Relaxed structures: Cu2InO4

One point defect at a time was put into Cu2InO4: In-on-Cu antisite; He interstitial. The perfect cell has 28 atoms. Its lattice was held, and the atoms relaxed.

A neutral In-on-Cu antisite in Cu2InO4 (I41/a), 28-atom cell, spin-polarized, relaxed in r2SCAN:
28
Lattice="-2.7481 2.7481 -4.7666 2.7481 -2.7481 -4.7666 -5.4962 -5.4962 0" pbc="T T T"
O -3.672 -3.568 -7.6
O -1.611 -1.863 -7.616
O 0.855 -1.069 -6.691
O -6.448 -4.488 -6.526
Cu 1.321 -2.758 -5.98
Cu -1.374 -2.748 -5.958
Cu -4.07 -2.738 -5.937
O -1.796 -6.504 -5.391
O -3.603 -4.427 -5.226
O -1.971 -1.141 -5.221
O -3.585 1.101 -5.225
In -5.441 0.017 -4.764
In -0.064 0 -4.775
O -1.138 -3.633 -4.301
O -4.362 -1.904 -4.258
O 0.924 -1.928 -4.316
O -6.647 -3.464 -4.218
In -2.748 -6.87 -3.575
Cu -2.757 -4.113 -3.59
Cu -2.748 -1.374 -3.575
Cu -2.739 1.365 -3.559
O -4.345 -4.78 -2.932
O -1.134 -0.844 -2.892
In -0.056 -2.766 -2.386
In -5.432 -2.749 -2.374
O -1.911 -3.849 -1.924
O -3.526 -1.607 -1.929
Cu -4.122 -5.496 -1.192

A neutral In-on-Cu antisite in Cu2InO4 (I41/a), 28-atom cell, spin-polarized, relaxed in PBEsol (doubtful):
28
Lattice="-2.7483 2.7483 -4.7531 2.7483 -2.7483 -4.7531 -5.4965 -5.4965 0" pbc="T T T"
O -3.672 -3.548 -7.573
O -1.622 -1.884 -7.59
O 0.873 -1.082 -6.653
O -6.448 -4.481 -6.495
Cu -4.089 -2.738 -5.921
Cu -1.374 -2.748 -5.941
O -1.797 -6.512 -5.388
O -3.621 -4.414 -5.23
O -1.955 -1.144 -5.224
O -3.589 1.107 -5.226
In -5.442 0.025 -4.757
In -0.061 -0.003 -4.754
O -1.126 -3.612 -4.292
O -4.379 -1.915 -4.255
O 0.924 -1.949 -4.309
O -6.646 -3.447 -4.207
In -2.748 -6.871 -3.565
Cu -2.759 -4.104 -3.584
Cu -2.748 -1.374 -3.565
Cu -2.738 1.356 -3.546
O -4.347 -4.798 -2.923
O -1.117 -0.834 -2.875
In -0.054 -2.774 -2.373
In -5.436 -2.745 -2.376
O -1.908 -3.855 -1.904
O -3.542 -1.605 -1.906
Cu -4.122 -5.497 -1.188
Cu -1.407 -0.01 -1.209

A neutral He interstitial in Cu2InO4 (I41/a), 28-atom cell, spin-polarized, relaxed in r2SCAN:
29
Lattice="-2.7481 2.7481 -4.7666 2.7481 -2.7481 -4.7666 -5.4962 -5.4962 0" pbc="T T T"
O -3.832 -3.508 -7.666
O -1.618 -1.957 -7.612
He -4.966 -5.293 -7.537
In -2.718 -0.055 -7.182
O -6.457 -4.299 -6.698
O 0.961 -1.346 -6.664
Cu -4.123 -2.764 -6.006
Cu -1.346 -2.777 -5.981
O -1.853 -6.576 -5.306
O -3.656 -4.418 -5.332
O -1.825 -1.152 -5.28
O -3.608 0.986 -5.255
In -5.483 -0.034 -4.774
In 0.004 -0.043 -4.762
O -6.576 -3.622 -4.342
O -1.083 -3.603 -4.347
O -4.386 -1.968 -4.346
O 1.106 -1.991 -4.337
Cu -2.83 -6.637 -3.68
Cu -2.748 -4.113 -3.621
Cu -2.724 -1.433 -3.6
Cu -2.69 1.17 -3.609
O -4.395 -4.682 -2.867
O -1.065 -0.922 -2.837
In -5.459 -2.774 -2.416
O -1.863 -3.888 -1.925
O -3.614 -1.648 -1.925
Cu -4.148 -5.483 -1.191
Cu -1.327 -0.137 -1.169

A neutral He interstitial in Cu2InO4 (I41/a), 28-atom cell, spin-polarized, relaxed in PBEsol (doubtful):
29
Lattice="-2.7483 2.7483 -4.7531 2.7483 -2.7483 -4.7531 -5.4965 -5.4965 0" pbc="T T T"
O -3.831 -3.469 -7.715
O -1.615 -1.953 -7.633
In -2.733 -0.073 -7.181
He -4.76 -5.122 -7.103
O -6.479 -4.334 -6.702
O 0.862 -1.387 -6.668
Cu -4.119 -2.757 -6.014
Cu -1.35 -2.781 -5.976
O -1.898 -6.586 -5.303
O -3.632 -4.434 -5.333
O -1.861 -1.145 -5.267
O -3.566 0.991 -5.231
In -5.486 -0.037 -4.79
In -0.009 -0.047 -4.736
O -6.613 -3.605 -4.281
O -1.088 -3.621 -4.336
O -4.378 -1.958 -4.328
O 1.116 -1.992 -4.332
Cu -2.81 -6.735 -3.659
Cu -2.747 -4.144 -3.637
Cu -2.728 -1.44 -3.613
Cu -2.716 1.243 -3.586
O -4.394 -4.685 -2.899
O -1.088 -0.951 -2.867
In -5.42 -2.778 -2.434
O -1.9 -3.864 -1.938
O -3.572 -1.656 -1.944
Cu -4.165 -5.492 -1.203
Cu -1.351 -0.161 -1.186
